Relaxed point defects in Sn2Ge7Si2 (P42/ncm)

Each is one defect in a periodic cell, named by the atoms that it adds and removes. Nearby atoms may have rearranged, and its site needn't be the most stable one. Unless it was free, the lattice is the bulk crystal's, which may come from another functional.

One interstitial Sn atom (Ge112Si32Sn33, charge -2), relaxed in r2SCAN:
177
Lattice="11.358 0 0 0 11.358 0 0 0 33.5387" pbc="T T T"
Sn 0.869 0.823 1.205
Sn 7.728 7.685 1.199
Sn 6.172 0.368 1.298
Sn 8.185 2.378 1.302
Sn 0.422 6.117 1.299
Sn 2.428 8.128 1.297
Sn 5.36 5.32 1.443
Sn 3.281 3.237 1.456
Sn 10.14 9.77 1.474
Ge 10.089 1.335 2.766
Ge 9.853 7.084 2.783
Ge 7.203 9.816 2.761
Ge 1.459 10.051 2.785
Ge 4.371 1.383 2.903
Ge 7.163 4.174 2.91
Ge 1.42 4.312 2.909
Ge 4.226 7.128 2.916
Si 11.302 8.602 4.122
Si 8.629 11.271 4.115
Si 11.328 2.872 4.189
Si 8.574 5.612 4.216
Si 5.671 8.575 4.189
Si 2.933 11.331 4.214
Si 5.732 2.811 4.285
Si 2.852 5.69 4.274
Ge 1.454 1.436 5.503
Ge 7.188 1.356 5.54
Ge 7.107 7.089 5.503
Ge 1.393 7.151 5.522
Ge 9.969 4.247 5.633
Ge 4.29 4.255 5.601
Ge 4.302 9.941 5.632
Ge 9.964 9.938 5.609
Ge 0.05 0.024 6.97
Ge 5.748 0.009 7.006
Ge 2.844 2.83 6.976
Ge 8.542 2.795 7.003
Ge 0.025 5.723 6.993
Ge 5.718 5.696 6.978
Ge 2.826 8.52 6.989
Ge 8.516 8.495 6.97
Ge 4.284 1.422 8.389
Ge 9.979 1.408 8.414
Ge 1.444 4.273 8.392
Ge 7.125 4.254 8.389
Ge 4.27 7.096 8.391
Ge 9.947 7.109 8.41
Ge 7.132 9.922 8.412
Ge 1.438 9.952 8.41
Ge 0.004 2.872 9.81
Ge 5.675 2.867 9.806
Ge 2.887 5.653 9.813
Ge 8.561 5.65 9.812
Ge 5.67 8.537 9.81
Ge 11.348 8.554 9.814
Ge 2.89 11.343 9.814
Ge 8.58 11.318 9.819
Ge 1.444 1.429 11.173
Ge 7.122 1.416 11.159
Ge 1.437 7.101 11.165
Ge 7.113 7.093 11.17
Ge 4.282 4.258 11.304
Ge 9.959 4.258 11.302
Ge 4.279 9.937 11.302
Ge 9.963 9.937 11.324
Si 5.751 0.048 12.588
Si 0.074 0.057 12.599
Si 2.812 2.794 12.597
Si 8.488 2.787 12.588
Si 0.068 5.729 12.591
Si 5.746 5.727 12.596
Si 2.809 8.469 12.591
Si 8.483 8.465 12.596
Ge 4.283 1.42 13.944
Ge 9.958 1.423 13.945
Ge 1.439 4.262 13.946
Ge 7.118 4.256 13.945
Ge 4.277 7.1 13.947
Ge 9.956 7.095 13.947
Ge 1.443 9.939 13.947
Ge 7.117 9.938 13.943
Sn 5.278 3.26 15.498
Sn 10.959 3.259 15.498
Sn 3.27 5.269 15.504
Sn 8.95 5.263 15.502
Sn 5.28 8.939 15.497
Sn 10.956 8.94 15.493
Sn 3.274 10.948 15.502
Sn 8.948 10.949 15.5
Sn 2.438 0.444 18.052
Sn 8.116 0.444 18.053
Sn 0.429 2.452 18.056
Sn 6.109 2.452 18.057
Sn 2.434 6.124 18.053
Sn 8.117 6.121 18.052
Sn 0.427 8.133 18.054
Sn 6.109 8.13 18.057
Ge 4.268 1.454 19.61
Ge 9.946 1.453 19.61
Ge 1.426 4.294 19.611
Ge 7.106 4.293 19.611
Ge 4.266 7.132 19.608
Ge 9.946 7.133 19.609
Ge 1.426 9.973 19.61
Ge 7.105 9.973 19.611
Si 2.898 2.926 20.96
Si 8.577 2.925 20.964
Si 5.634 5.663 20.961
Si 11.313 5.664 20.965
Si 2.896 8.604 20.963
Si 8.575 8.604 20.961
Si 5.634 11.342 20.966
Si 11.314 11.344 20.963
Ge 1.428 1.457 22.247
Ge 7.104 7.134 22.247
Ge 7.106 1.455 22.25
Ge 1.426 7.134 22.25
Ge 4.263 4.299 22.388
Ge 9.942 4.298 22.395
Ge 4.261 9.976 22.395
Ge 9.94 9.977 22.388
Ge 2.813 0.069 23.749
Ge 8.494 0.066 23.749
Ge 0.036 2.847 23.744
Ge 5.709 2.851 23.739
Ge 2.816 5.743 23.747
Ge 8.49 5.747 23.749
Ge 0.029 8.53 23.74
Ge 5.712 8.524 23.744
Ge 4.264 1.462 25.156
Ge 9.945 1.459 25.158
Ge 1.427 4.293 25.159
Ge 7.098 4.295 25.156
Ge 4.263 7.135 25.158
Ge 9.939 7.141 25.155
Ge 1.418 9.977 25.155
Ge 7.104 9.969 25.158
Ge 5.654 0.01 26.566
Ge 11.332 0.009 26.58
Ge 2.872 2.903 26.582
Ge 8.545 2.904 26.568
Ge 5.655 5.688 26.579
Ge 11.333 5.692 26.563
Ge 2.862 8.58 26.564
Ge 8.551 8.583 26.582
Ge 7.109 1.447 27.914
Ge 1.422 1.456 27.927
Ge 1.411 7.142 27.914
Ge 7.101 7.135 27.926
Ge 9.938 4.302 28.043
Ge 4.254 9.976 28.042
Ge 4.262 4.296 28.073
Ge 9.939 9.977 28.076
Si 2.787 0.074 29.347
Si 0.036 2.83 29.337
Si 5.745 2.812 29.344
Si 2.779 5.778 29.344
Si 8.483 5.772 29.347
Si 5.725 8.519 29.336
Si 8.467 0.09 29.368
Si 0.052 8.502 29.365
Ge 4.272 1.427 30.681
Ge 9.939 1.464 30.706
Ge 1.39 4.306 30.677
Ge 7.13 4.285 30.68
Ge 9.94 7.146 30.717
Ge 4.251 7.166 30.678
Ge 1.411 9.974 30.714
Ge 7.093 9.973 30.702
Sn 3.247 3.283 32.167
Sn 5.262 5.296 32.157
Sn 8.93 3.286 32.28
Sn 10.955 5.314 32.276
Sn 8.884 8.932 32.309
Sn 3.242 8.96 32.275
Sn 5.272 10.983 32.277
Sn 10.991 11.035 32.311

One interstitial Sn atom (Ge112Si32Sn33, charge +1, atomic moments summing to 0.4 μB), relaxed in r2SCAN:
177
Lattice="11.358 0 0 0 11.358 0 0 0 33.5387" pbc="T T T"
Sn 2.136 2.135 1.221
Sn 6.359 6.358 1.219
Sn 0.119 0.119 1.334
Sn 6.058 0.422 1.268
Sn 8.067 2.434 1.27
Sn 0.423 6.058 1.268
Sn 2.434 8.067 1.27
Sn 8.374 8.374 1.335
Sn 4.249 4.245 1.511
Ge 4.186 1.39 2.81
Ge 1.391 4.186 2.809
Ge 7.104 4.311 2.811
Ge 4.311 7.103 2.81
Ge 9.854 1.431 2.891
Ge 9.995 7.059 2.891
Ge 1.431 9.854 2.891
Ge 7.06 9.996 2.891
Si 5.604 2.892 4.174
Si 11.282 2.854 4.227
Si 2.891 5.604 4.173
Si 8.57 5.64 4.231
Si 5.639 8.571 4.23
Si 2.853 11.282 4.227
Si 11.327 8.523 4.26
Si 8.523 11.327 4.26
Ge 1.39 1.391 5.521
Ge 7.062 1.429 5.532
Ge 1.429 7.063 5.532
Ge 7.102 7.104 5.522
Ge 4.246 4.247 5.63
Ge 9.925 4.245 5.649
Ge 4.245 9.926 5.649
Ge 9.927 9.927 5.635
Ge 0.002 0.004 7.006
Ge 5.675 0.023 7.007
Ge 2.797 2.798 6.986
Ge 8.467 2.819 7.008
Ge 0.023 5.676 7.007
Ge 5.695 5.695 6.987
Ge 2.817 8.469 7.009
Ge 8.491 8.492 7.005
Ge 4.236 1.414 8.419
Ge 9.916 1.408 8.413
Ge 1.413 4.237 8.42
Ge 7.077 4.255 8.422
Ge 4.254 7.078 8.421
Ge 9.93 7.085 8.413
Ge 1.407 9.918 8.413
Ge 7.085 9.931 8.413
Ge 11.315 2.85 9.825
Ge 5.63 2.859 9.831
Ge 2.859 5.631 9.831
Ge 8.533 5.641 9.826
Ge 5.64 8.535 9.825
Ge 11.318 8.53 9.827
Ge 2.849 11.316 9.825
Ge 8.528 11.32 9.828
Ge 1.398 1.399 11.179
Ge 7.079 1.408 11.179
Ge 1.406 7.082 11.177
Ge 7.086 7.088 11.178
Ge 4.243 4.244 11.331
Ge 9.922 4.242 11.316
Ge 4.241 9.922 11.316
Ge 9.92 9.921 11.316
Si 0.032 0.033 12.605
Si 5.712 0.035 12.603
Si 2.767 2.769 12.605
Si 8.45 2.773 12.604
Si 0.035 5.714 12.602
Si 5.718 5.719 12.606
Si 2.771 8.451 12.604
Si 8.451 8.452 12.606
Ge 4.24 1.402 13.958
Ge 9.919 1.403 13.958
Ge 1.401 4.242 13.958
Ge 7.083 4.244 13.959
Ge 4.242 7.084 13.958
Ge 9.921 7.081 13.957
Ge 1.402 9.921 13.958
Ge 7.081 9.922 13.958
Sn 5.244 3.24 15.508
Sn 10.923 3.24 15.51
Sn 3.24 5.246 15.508
Sn 8.919 5.246 15.511
Sn 5.245 8.919 15.511
Sn 10.924 8.918 15.51
Sn 3.239 10.924 15.511
Sn 8.918 10.924 15.51
Sn 2.403 0.398 18.053
Sn 8.081 0.399 18.052
Sn 0.398 2.403 18.052
Sn 6.076 2.405 18.051
Sn 2.405 6.076 18.051
Sn 8.083 6.078 18.053
Sn 0.399 8.081 18.052
Sn 6.078 8.082 18.052
Ge 4.241 1.401 19.603
Ge 9.919 1.401 19.604
Ge 1.402 4.24 19.603
Ge 7.081 4.24 19.603
Ge 4.241 7.08 19.603
Ge 9.92 7.08 19.603
Ge 1.401 9.918 19.604
Ge 7.08 9.92 19.604
Si 2.874 2.873 20.956
Si 8.554 2.874 20.958
Si 5.611 5.61 20.957
Si 11.29 5.609 20.957
Si 2.875 8.552 20.957
Si 8.554 8.553 20.956
Si 5.61 11.288 20.958
Si 11.288 11.288 20.956
Ge 1.402 1.401 22.24
Ge 7.082 1.403 22.242
Ge 1.403 7.082 22.241
Ge 7.083 7.083 22.24
Ge 4.242 4.241 22.383
Ge 9.921 4.242 22.385
Ge 4.242 9.92 22.385
Ge 9.921 9.92 22.383
Ge 2.791 0.01 23.734
Ge 8.472 0.009 23.734
Ge 0.01 2.79 23.734
Ge 5.69 2.792 23.734
Ge 2.793 5.689 23.733
Ge 8.471 5.691 23.735
Ge 0.01 8.471 23.734
Ge 5.692 8.471 23.735
Ge 4.24 1.401 25.144
Ge 9.92 1.399 25.145
Ge 1.402 4.239 25.144
Ge 7.08 4.242 25.144
Ge 4.242 7.079 25.143
Ge 9.92 7.082 25.146
Ge 1.4 9.919 25.146
Ge 7.083 9.919 25.146
Ge 2.848 2.847 26.561
Ge 8.527 2.848 26.557
Ge 5.635 5.635 26.562
Ge 11.316 5.635 26.559
Ge 2.848 8.526 26.557
Ge 8.527 8.526 26.565
Ge 5.636 11.314 26.558
Ge 11.313 11.312 26.564
Ge 1.403 1.403 27.909
Ge 7.08 1.405 27.906
Ge 1.406 7.079 27.906
Ge 7.08 7.08 27.911
Ge 4.242 4.24 28.049
Ge 9.921 4.241 28.041
Ge 4.241 9.921 28.041
Ge 9.92 9.919 28.054
Si 2.775 0.035 29.334
Si 8.447 0.041 29.338
Si 0.036 2.775 29.334
Si 5.714 2.773 29.342
Si 2.775 5.713 29.342
Si 8.451 5.71 29.333
Si 0.041 8.446 29.337
Si 5.711 8.451 29.334
Ge 4.263 1.386 30.688
Ge 9.913 1.424 30.684
Ge 7.103 4.225 30.689
Ge 1.387 4.262 30.688
Ge 4.226 7.102 30.69
Ge 9.933 7.062 30.681
Ge 1.426 9.911 30.683
Ge 7.062 9.933 30.681
Sn 3.181 3.181 32.248
Sn 5.309 5.308 32.247
Sn 8.929 8.929 32.182
Sn 10.921 10.919 32.184
Sn 8.92 3.231 32.269
Sn 10.927 5.257 32.267
Sn 3.232 8.92 32.269
Sn 5.258 10.927 32.268

One interstitial Sn atom (Ge112Si32Sn33, charge -1, atomic moments summing to 0.4 μB), loosely relaxed in r2SCAN:
177
Lattice="11.358 0 0 0 11.358 0 0 0 33.5387" pbc="T T T"
Sn 0.857 0.832 1.184
Sn 7.719 7.697 1.185
Sn 6.149 0.38 1.301
Sn 8.167 2.397 1.302
Sn 0.406 6.123 1.302
Sn 2.423 8.139 1.3
Sn 3.254 3.228 1.435
Sn 5.333 5.308 1.431
Sn 10.014 9.904 1.524
Ge 10.081 1.376 2.777
Ge 9.849 7.126 2.782
Ge 7.169 9.826 2.777
Ge 1.425 10.058 2.779
Ge 4.356 1.399 2.905
Ge 7.147 4.191 2.905
Ge 1.423 4.325 2.905
Ge 4.219 7.123 2.905
Si 11.305 8.603 4.136
Si 8.625 11.28 4.137
Si 11.344 2.886 4.196
Si 8.58 5.627 4.2
Si 5.66 8.56 4.194
Si 2.921 11.326 4.201
Si 5.722 2.825 4.284
Si 2.849 5.696 4.28
Ge 1.459 1.434 5.502
Ge 7.178 1.369 5.538
Ge 7.11 7.086 5.502
Ge 1.396 7.154 5.533
Ge 4.284 4.259 5.61
Ge 9.964 4.258 5.627
Ge 4.291 9.94 5.625
Ge 9.965 9.94 5.619
Ge 0.055 0.03 6.975
Ge 5.744 0.004 6.999
Ge 2.846 2.825 6.983
Ge 8.545 2.8 7
Ge 0.028 5.72 6.994
Ge 5.72 5.696 6.982
Ge 2.83 8.52 6.995
Ge 8.515 8.492 6.973
Ge 4.292 1.424 8.395
Ge 9.979 1.413 8.417
Ge 1.446 4.271 8.396
Ge 7.125 4.253 8.394
Ge 4.276 7.099 8.396
Ge 9.951 7.108 8.411
Ge 7.131 9.926 8.413
Ge 1.441 9.954 8.412
Ge 0.007 2.874 9.816
Ge 5.678 2.869 9.815
Ge 2.89 5.657 9.818
Ge 8.562 5.653 9.813
Ge 5.673 8.54 9.814
Ge 11.349 8.557 9.819
Ge 2.893 11.344 9.815
Ge 8.576 11.325 9.824
Ge 1.449 1.43 11.174
Ge 7.123 1.421 11.169
Ge 1.439 7.104 11.169
Ge 7.117 7.097 11.172
Ge 4.284 4.263 11.312
Ge 9.961 4.262 11.304
Ge 4.282 9.941 11.304
Ge 9.964 9.942 11.326
Si 0.078 0.062 12.603
Si 5.752 0.054 12.596
Si 2.813 2.795 12.601
Si 8.49 2.793 12.595
Si 0.07 5.735 12.596
Si 5.752 5.734 12.601
Si 2.81 8.473 12.595
Si 8.486 8.468 12.601
Ge 4.283 1.426 13.954
Ge 9.962 1.432 13.955
Ge 1.442 4.267 13.953
Ge 7.124 4.265 13.953
Ge 4.28 7.108 13.953
Ge 9.958 7.103 13.955
Ge 1.447 9.947 13.953
Ge 7.12 9.944 13.954
Sn 5.282 3.267 15.504
Sn 10.961 3.27 15.508
Sn 3.275 5.274 15.507
Sn 8.953 5.272 15.512
Sn 5.28 8.947 15.507
Sn 10.96 8.948 15.5
Sn 3.277 10.953 15.512
Sn 8.955 10.953 15.504
Sn 2.433 0.441 18.05
Sn 8.114 0.441 18.046
Sn 2.433 6.12 18.047
Sn 8.113 6.12 18.05
Sn 0.427 8.127 18.049
Sn 0.428 2.448 18.053
Sn 6.107 2.446 18.051
Sn 6.108 8.127 18.053
Ge 4.267 1.447 19.604
Ge 9.945 1.448 19.604
Ge 1.427 4.289 19.605
Ge 7.105 4.286 19.604
Ge 4.265 7.128 19.604
Ge 9.946 7.127 19.604
Ge 1.426 9.966 19.605
Ge 7.107 9.969 19.605
Si 2.901 2.923 20.956
Si 8.578 2.922 20.961
Si 5.634 5.657 20.957
Si 11.315 5.659 20.961
Si 2.899 8.601 20.961
Si 8.579 8.602 20.958
Si 5.636 11.337 20.962
Si 11.313 11.337 20.959
Ge 1.43 1.452 22.241
Ge 7.107 1.452 22.249
Ge 1.428 7.131 22.249
Ge 7.107 7.129 22.241
Ge 4.266 4.293 22.386
Ge 9.947 4.291 22.391
Ge 4.268 9.969 22.392
Ge 9.944 9.972 22.389
Ge 2.816 0.062 23.74
Ge 8.496 0.06 23.745
Ge 0.04 2.841 23.74
Ge 5.711 2.846 23.739
Ge 2.819 5.736 23.741
Ge 8.493 5.74 23.74
Ge 0.033 8.523 23.741
Ge 5.717 8.517 23.741
Ge 4.262 1.456 25.152
Ge 9.949 1.451 25.152
Ge 1.431 4.287 25.155
Ge 7.102 4.29 25.153
Ge 4.267 7.126 25.153
Ge 9.94 7.133 25.152
Ge 1.424 9.972 25.152
Ge 7.108 9.964 25.154
Ge 5.655 0.004 26.559
Ge 11.337 0.003 26.577
Ge 2.872 2.895 26.581
Ge 8.55 2.895 26.561
Ge 5.659 5.682 26.578
Ge 11.336 5.682 26.559
Ge 2.871 8.574 26.56
Ge 8.552 8.575 26.579
Ge 1.425 1.446 27.929
Ge 7.108 1.442 27.907
Ge 1.419 7.132 27.906
Ge 7.106 7.127 27.928
Ge 9.943 4.29 28.04
Ge 4.264 9.967 28.04
Ge 4.265 4.289 28.07
Ge 9.943 9.969 28.071
Si 2.795 0.063 29.345
Si 0.04 2.818 29.34
Si 5.747 2.805 29.342
Si 2.783 5.771 29.342
Si 8.488 5.758 29.345
Si 5.735 8.511 29.34
Si 8.469 0.083 29.358
Si 0.059 8.493 29.356
Ge 4.276 1.419 30.68
Ge 9.931 1.456 30.706
Ge 1.392 4.301 30.675
Ge 7.133 4.276 30.68
Ge 9.955 7.125 30.708
Ge 4.253 7.16 30.679
Ge 1.428 9.954 30.707
Ge 7.1 9.975 30.705
Sn 3.254 3.282 32.155
Sn 5.269 5.294 32.155
Sn 8.929 3.279 32.286
Sn 10.958 5.297 32.283
Sn 8.888 8.91 32.293
Sn 3.256 8.953 32.283
Sn 5.275 10.98 32.283
Sn 11 11.024 32.29

One interstitial Ge atom (Ge113Si32Sn32, charge -2), relaxed in r2SCAN:
177
Lattice="11.358 0 0 0 11.358 0 0 0 33.5387" pbc="T T T"
Ge 3.101 0.256 0.017
Sn 5.674 0.596 1.268
Sn 0.332 0.662 1.284
Sn 7.915 2.498 1.26
Sn 5.974 6.201 1.255
Sn 0.313 6.269 1.276
Sn 2.382 8.309 1.264
Sn 7.947 8.297 1.25
Sn 2.297 2.867 1.378
Ge 7.013 4.396 2.836
Ge 4.138 7.205 2.848
Ge 9.788 7.269 2.815
Ge 1.3 10.123 2.825
Ge 6.87 10.141 2.795
Ge 9.76 1.534 2.862
Ge 4.049 1.732 2.994
Ge 1.17 4.518 3.025
Si 2.757 0.11 4.209
Si 8.395 0.072 4.194
Si 11.123 2.998 4.249
Si 8.475 5.763 4.188
Si 5.511 8.686 4.181
Si 11.177 8.72 4.171
Si 5.548 3.103 4.273
Si 2.774 5.795 4.266
Ge 1.278 1.54 5.509
Ge 6.974 1.557 5.516
Ge 6.989 7.223 5.483
Ge 1.293 7.272 5.508
Ge 4.142 10.071 5.609
Ge 9.794 10.061 5.61
Ge 4.156 4.43 5.686
Ge 9.798 4.393 5.66
Ge 5.594 0.137 6.98
Ge 11.243 0.14 6.981
Ge 2.708 2.928 6.977
Ge 8.367 2.935 7.009
Ge 11.286 5.827 6.98
Ge 5.609 5.861 7.016
Ge 2.703 8.641 6.99
Ge 8.39 8.596 6.978
Ge 4.152 1.522 8.398
Ge 9.825 1.532 8.409
Ge 1.327 4.375 8.395
Ge 6.984 4.379 8.419
Ge 4.153 7.239 8.412
Ge 9.84 7.203 8.401
Ge 6.997 10.044 8.392
Ge 1.302 10.065 8.403
Ge 2.774 0.07 9.817
Ge 8.455 0.061 9.811
Ge 5.554 2.959 9.814
Ge 11.246 2.968 9.806
Ge 2.788 5.746 9.811
Ge 8.465 5.743 9.819
Ge 11.243 8.64 9.812
Ge 5.564 8.657 9.82
Ge 1.338 1.517 11.167
Ge 7.011 1.506 11.163
Ge 1.34 7.187 11.163
Ge 7.018 7.192 11.164
Ge 4.177 4.347 11.312
Ge 9.865 4.346 11.309
Ge 4.179 10.034 11.314
Ge 9.857 10.027 11.307
Si 5.66 0.131 12.6
Si 11.343 0.125 12.589
Si 2.72 2.867 12.599
Si 8.403 2.859 12.587
Si 5.667 5.801 12.59
Si 11.346 5.803 12.594
Si 2.724 8.542 12.59
Si 8.402 8.543 12.594
Ge 9.878 1.485 13.941
Ge 7.037 4.322 13.942
Ge 4.201 7.165 13.94
Ge 9.877 7.165 13.945
Ge 1.357 10.003 13.942
Ge 7.036 10.006 13.946
Ge 4.196 1.491 13.953
Ge 1.357 4.328 13.953
Sn 5.229 3.299 15.516
Sn 10.905 3.292 15.515
Sn 3.227 5.304 15.488
Sn 8.902 5.297 15.485
Sn 5.228 8.972 15.512
Sn 10.908 8.974 15.513
Sn 3.223 10.975 15.486
Sn 8.905 10.979 15.486
Sn 0.452 2.387 18.027
Sn 6.138 2.389 18.024
Sn 0.454 8.068 18.025
Sn 6.133 8.066 18.023
Sn 2.454 0.382 18.052
Sn 8.141 0.385 18.052
Sn 2.457 6.064 18.053
Sn 8.133 6.06 18.053
Ge 4.328 1.355 19.584
Ge 10.003 1.36 19.598
Ge 1.485 4.195 19.593
Ge 7.159 4.198 19.599
Ge 4.323 7.038 19.593
Ge 10.003 7.035 19.59
Ge 1.481 9.876 19.597
Ge 7.167 9.874 19.588
Si 2.966 2.816 20.937
Si 8.637 2.824 20.948
Si 0.019 5.559 20.943
Si 5.693 5.562 20.95
Si 2.961 8.501 20.946
Si 8.64 8.5 20.943
Si 0.018 11.239 20.949
Si 5.702 11.236 20.938
Ge 1.513 1.334 22.223
Ge 7.182 1.333 22.226
Ge 1.504 7.014 22.228
Ge 7.183 7.019 22.229
Ge 4.341 4.169 22.373
Ge 10.028 4.175 22.373
Ge 4.353 9.853 22.368
Ge 10.023 9.854 22.375
Ge 0.14 2.724 23.716
Ge 5.797 2.714 23.722
Ge 2.9 5.617 23.724
Ge 8.583 5.623 23.72
Ge 0.12 8.4 23.725
Ge 5.806 8.406 23.727
Ge 2.909 11.289 23.721
Ge 8.584 11.305 23.728
Ge 4.362 1.309 25.139
Ge 10.077 1.314 25.122
Ge 7.215 4.145 25.119
Ge 1.525 4.16 25.143
Ge 4.374 6.984 25.125
Ge 10.044 6.996 25.138
Ge 1.541 9.82 25.135
Ge 7.21 9.844 25.141
Ge 8.702 2.771 26.52
Ge 5.775 5.529 26.529
Ge 0.116 11.222 26.546
Ge 2.976 2.754 26.554
Ge 0.081 5.551 26.561
Ge 2.983 8.404 26.553
Ge 8.664 8.446 26.556
Ge 5.77 11.228 26.56
Ge 1.549 1.302 27.923
Ge 7.272 1.317 27.853
Ge 1.544 6.957 27.928
Ge 7.232 6.96 27.881
Ge 4.396 4.134 28.019
Ge 4.381 9.796 28.027
Ge 10.106 9.813 28.031
Ge 10.063 4.153 28.055
Si 5.942 2.708 29.261
Si 2.909 5.551 29.341
Si 5.837 8.285 29.296
Si 2.948 11.276 29.321
Si 8.633 11.294 29.279
Si 0.167 2.671 29.354
Si 8.603 5.639 29.354
Si 0.2 8.341 29.366
Ge 4.57 1.209 30.532
Ge 7.354 9.695 30.525
Ge 10.049 1.298 30.693
Ge 1.623 4.024 30.744
Ge 7.23 4.178 30.702
Ge 4.372 6.912 30.676
Ge 10.112 6.951 30.729
Ge 1.603 9.823 30.71
Sn 5.681 10.815 32.155
Sn 3.435 2.817 32.268
Sn 9.038 3.137 32.279
Sn 5.329 5.066 32.281
Sn 11.14 5.105 32.29
Sn 3.491 8.842 32.252
Sn 9.11 8.834 32.267
Sn 11.151 10.9 32.279

One interstitial Ge atom (Ge113Si32Sn32, charge -1, atomic moments summing to 0.5 μB), relaxed in r2SCAN:
177
Lattice="11.358 0 0 0 11.358 0 0 0 33.5387" pbc="T T T"
Ge 3.125 0.287 0.025
Sn 7.948 8.288 1.249
Sn 5.735 0.613 1.254
Sn 0.335 0.65 1.273
Sn 7.946 2.513 1.266
Sn 5.975 6.195 1.258
Sn 0.307 6.261 1.278
Sn 2.371 8.288 1.271
Sn 2.288 2.871 1.366
Ge 7.008 4.391 2.839
Ge 4.14 7.202 2.85
Ge 9.787 7.267 2.817
Ge 1.3 10.115 2.824
Ge 6.881 10.134 2.795
Ge 9.775 1.525 2.866
Ge 4.039 1.707 2.966
Ge 1.173 4.516 3.028
Si 2.753 0.104 4.212
Si 8.401 0.066 4.196
Si 8.471 5.761 4.19
Si 5.514 8.685 4.182
Si 11.182 8.717 4.177
Si 11.128 2.995 4.252
Si 5.538 3.077 4.255
Si 2.777 5.791 4.267
Ge 1.281 1.538 5.513
Ge 6.974 1.55 5.512
Ge 6.988 7.221 5.486
Ge 1.297 7.267 5.512
Ge 4.142 10.066 5.61
Ge 9.797 10.059 5.614
Ge 4.156 4.414 5.676
Ge 9.796 4.39 5.66
Ge 5.595 0.133 6.978
Ge 11.246 0.138 6.982
Ge 2.711 2.923 6.98
Ge 8.367 2.932 7.007
Ge 5.608 5.848 7.008
Ge 11.284 5.823 6.979
Ge 2.704 8.639 6.993
Ge 8.392 8.594 6.979
Ge 4.156 1.519 8.398
Ge 9.828 1.531 8.408
Ge 1.327 4.372 8.394
Ge 6.986 4.376 8.419
Ge 4.155 7.231 8.407
Ge 9.84 7.2 8.402
Ge 7.001 10.043 8.391
Ge 1.302 10.063 8.406
Ge 2.776 0.068 9.815
Ge 8.456 0.062 9.81
Ge 5.557 2.956 9.815
Ge 11.249 2.964 9.806
Ge 2.787 5.746 9.808
Ge 8.466 5.741 9.818
Ge 11.244 8.636 9.814
Ge 5.568 8.652 9.815
Ge 1.341 1.515 11.163
Ge 7.015 1.505 11.162
Ge 1.342 7.185 11.162
Ge 7.02 7.191 11.16
Ge 4.179 4.347 11.307
Ge 9.867 4.344 11.306
Ge 4.182 10.031 11.308
Ge 9.859 10.026 11.304
Si 5.664 0.129 12.596
Si 11.348 0.124 12.586
Si 2.721 2.864 12.594
Si 8.404 2.858 12.585
Si 5.671 5.802 12.585
Si 11.348 5.802 12.592
Si 2.726 8.539 12.587
Si 8.402 8.541 12.59
Ge 4.199 1.489 13.949
Ge 9.881 1.483 13.938
Ge 7.043 4.324 13.941
Ge 4.203 7.163 13.938
Ge 9.878 7.164 13.942
Ge 1.362 10.002 13.941
Ge 7.04 10.005 13.945
Ge 1.362 4.327 13.95
Sn 5.235 3.296 15.51
Sn 10.91 3.29 15.509
Sn 3.23 5.303 15.486
Sn 8.905 5.299 15.485
Sn 5.232 8.969 15.508
Sn 10.912 8.97 15.508
Sn 3.225 10.976 15.485
Sn 8.908 10.979 15.483
Sn 8.142 0.39 18.049
Sn 0.451 2.394 18.03
Sn 6.134 2.395 18.028
Sn 0.451 8.073 18.029
Sn 6.13 8.073 18.029
Sn 2.454 0.382 18.052
Sn 2.458 6.066 18.052
Sn 8.134 6.062 18.053
Ge 4.324 1.358 19.586
Ge 10.001 1.362 19.597
Ge 1.488 4.2 19.594
Ge 7.161 4.201 19.6
Ge 4.321 7.041 19.594
Ge 9.999 7.039 19.591
Ge 1.482 9.879 19.6
Ge 7.17 9.883 19.588
Si 2.965 2.82 20.943
Si 0.017 5.562 20.945
Si 8.639 8.505 20.946
Si 5.7 11.239 20.941
Si 8.639 2.827 20.953
Si 5.692 5.563 20.951
Si 2.962 8.504 20.952
Si 0.015 11.241 20.952
Ge 1.509 1.336 22.229
Ge 7.181 1.336 22.232
Ge 1.502 7.016 22.233
Ge 7.181 7.02 22.232
Ge 4.341 4.173 22.374
Ge 10.028 4.179 22.376
Ge 4.352 9.857 22.372
Ge 10.02 9.856 22.377
Ge 0.133 2.727 23.719
Ge 5.794 2.718 23.724
Ge 2.899 5.615 23.724
Ge 8.581 5.625 23.722
Ge 0.116 8.403 23.726
Ge 5.802 8.407 23.728
Ge 2.907 11.292 23.724
Ge 8.583 11.305 23.729
Ge 4.36 1.314 25.14
Ge 10.072 1.314 25.125
Ge 7.214 4.148 25.122
Ge 1.522 4.162 25.145
Ge 4.371 6.984 25.126
Ge 10.041 6.998 25.14
Ge 1.539 9.822 25.135
Ge 7.207 9.844 25.141
Ge 8.694 2.769 26.527
Ge 5.773 5.531 26.532
Ge 0.114 11.223 26.546
Ge 2.973 2.758 26.557
Ge 0.078 5.553 26.562
Ge 2.981 8.405 26.553
Ge 8.659 8.446 26.557
Ge 5.766 11.23 26.558
Ge 1.547 1.303 27.921
Ge 7.26 1.316 27.859
Ge 1.542 6.96 27.926
Ge 7.229 6.961 27.884
Ge 4.392 4.137 28.024
Ge 4.381 9.797 28.022
Ge 10.1 9.816 28.029
Ge 10.061 4.15 28.055
Si 5.922 2.699 29.273
Si 2.906 5.558 29.342
Si 5.836 8.292 29.298
Si 2.944 11.27 29.314
Si 8.627 11.297 29.278
Si 0.169 2.673 29.354
Si 8.601 5.634 29.352
Si 0.197 8.346 29.361
Ge 4.543 1.207 30.548
Ge 7.349 9.704 30.533
Ge 10.045 1.299 30.689
Ge 1.621 4.034 30.745
Ge 7.229 4.169 30.698
Ge 4.364 6.93 30.676
Ge 10.109 6.952 30.726
Ge 1.597 9.823 30.708
Sn 5.67 10.814 32.164
Sn 3.454 2.868 32.279
Sn 9.039 3.138 32.276
Sn 5.343 5.092 32.272
Sn 11.134 5.109 32.29
Sn 3.477 8.847 32.263
Sn 9.103 8.829 32.266
Sn 11.13 10.891 32.27
